Relaxed structures from a DFT study of the reaction C4H12NOSi* + H* → C4H13NOSi at a full inhibitor layer of bis(dimethylamino)dimethylsilane (bound by SiMe2(NMe2)2 + H* → SiC4H12N* + C2H7N; 1.7 per nm²) on amorphous HfO2 with 6.7 OH per nm²

They can include metastable forms and reference structures, such as a clean host or a free molecule. Learned potentials proposed many of the starting structures, and made any amorphous part.

A slab (C4H23Hf28NO62Si), relaxed in r2SCAN+rVV10 with the first 49 atoms held:
119
Lattice="11.0452 0 0 -0.3012 10.8186 0 0 0 32.5" pbc="T T F"
H 3.936 6.808 6
O 4.147 7.473 6.655
H 0.503 1.544 7.021
H 2.618 3.776 7.005
O 1.034 0.885 7.479
O 1.971 3.436 7.627
H 6.892 8.544 7.691
O 1.544 9.102 7.869
O 9.528 8.735 8.066
Hf 3.057 7.979 8.209
H 4.377 10.627 8.22
O 2.018 6.307 8.3
O 4.565 9.685 8.312
O 6.901 8.257 8.61
Hf -0.088 9.996 8.559
O 10.165 4.413 8.75
Hf 2.333 1.742 8.914
O 4.261 1.958 8.916
Hf 1.026 4.792 8.981
H 6.879 6.044 8.958
O 9.872 0.572 9.287
O 6.962 5.309 9.578
O 7.571 2.533 9.751
Hf 8.725 8.243 9.782
O 1.72 0.124 9.932
Hf 5.617 9.168 10.042
O 1.548 3.061 10.13
Hf 8.717 4.309 10.109
O 3.958 7.954 10.117
Hf 5.618 2.347 10.356
O 9.403 6.454 10.389
O 10.53 9.066 10.431
O 5.564 0.263 10.567
Hf 8.797 1.012 10.78
O 7.66 9.826 10.836
O 0.983 5.385 10.872
O 5.046 4.194 10.951
O 6.887 7.56 10.973
O 9.74 2.813 11.216
Hf 6.206 5.764 11.69
O 1.466 8.172 11.661
Hf 0.733 10.249 11.7
Hf -0.152 6.857 11.828
Hf 0.517 3.438 11.92
O 7.726 4.499 11.956
O 4.279 2.079 12.061
O 6.846 1.814 12.203
Hf 3.387 7.977 12.179
O 5.192 9.052 12.168
O 9.927 0.139 12.275
O 0.952 1.455 12.329
O 4.191 6.121 12.317
Hf 5.147 0.305 12.63
O 10.308 5.038 12.603
O 2.799 10.172 12.557
Hf 7.393 8.715 12.732
Hf 4.034 4.013 12.806
O 9.412 8.085 12.784
O 2.092 3.77 13.118
O 6.756 6.896 13.466
O 6.677 10.459 13.502
Hf 7.499 3.137 13.604
O 5.799 4.263 13.655
O 0.463 9.9 13.73
O 0.394 6.882 13.928
Hf 10.761 1.039 13.978
O 10.948 3.144 14.213
O 8.849 1.718 14.267
O 3.051 8.119 14.264
O 4.427 0.178 14.531
Hf 10.259 5.183 14.589
O 3.24 5.178 14.747
Hf 10.19 8.583 14.739
O 8.309 4.721 14.785
O 7.977 8.78 14.812
Hf 2.266 10.07 14.769
H 5.95 4.873 14.971
Hf 7.906 0.132 15.149
O 1.542 1.202 15.063
O 6.566 1.88 15.11
Hf 1.814 3.241 15.094
O 3.878 2.837 15.157
Hf 7.443 6.762 15.357
O 9.634 10.515 15.399
Hf 2.023 6.806 15.468
O 9.473 6.856 15.655
O 0.815 5.033 15.797
O 5.964 5.362 15.89
O 1.023 8.605 15.861
Hf 4.916 1.341 16.087
Hf 4.127 4.682 16.46
O 6.213 10.712 16.701
O 6.497 7.832 16.799
O 3.079 10.761 16.751
H 6.124 9.76 16.93
O 3.203 6.309 17.035
O 2.434 3.509 17.144
H 5.719 7.454 17.222
O 5.169 3.01 17.468
H 0.036 10.603 17.506
H 1.793 4.061 17.608
H 6.077 3.16 17.75
H 0.905 1.375 18.006
C 0.934 0.311 18.252
Si 2.407 10.579 18.273
H 0.492 8.49 18.648
H 1.572 7.099 18.789
N 2.524 8.966 18.838
H 3.942 7.438 19.041
C 1.39 8.121 19.142
H 4.613 9.074 19.055
H 0.47 0.175 19.232
H 3.56 1.922 19.164
H 4.789 0.673 19.357
C 3.713 0.868 19.398
C 3.768 8.464 19.384
H 1.195 8.07 20.225
H 3.401 0.702 20.433
H 3.767 8.461 20.485
